Relaxed structures: CuSn with Pt on 2 of 10 Cu sites and Sb on 2 of 10 Sn sites

The cell and atoms relaxed within their starting symmetry. The learned potential PET-MAD chose the sites of any additives.

The crystal (Cu8Pt2Sb2Sn8), relaxed in r2SCAN:
{"group": "C2/c", "cell": {"a": 16.135, "b": 7.16, "c": 6.607, "beta": 90.27}, "sites": [["Cu", "8f", 0.0493, 0.2519, 0.1012], ["Cu", "8f", 0.1447, 0.2543, 0.8053], ["Pt", "4d", 0.25, 0.25, 0.5], ["Sb", "4e", 0, 0.4194, 0.75], ["Sn", "8f", 0.0992, 0.0813, 0.4524], ["Sn", "8f", 0.2031, 0.4097, 0.1448]]}
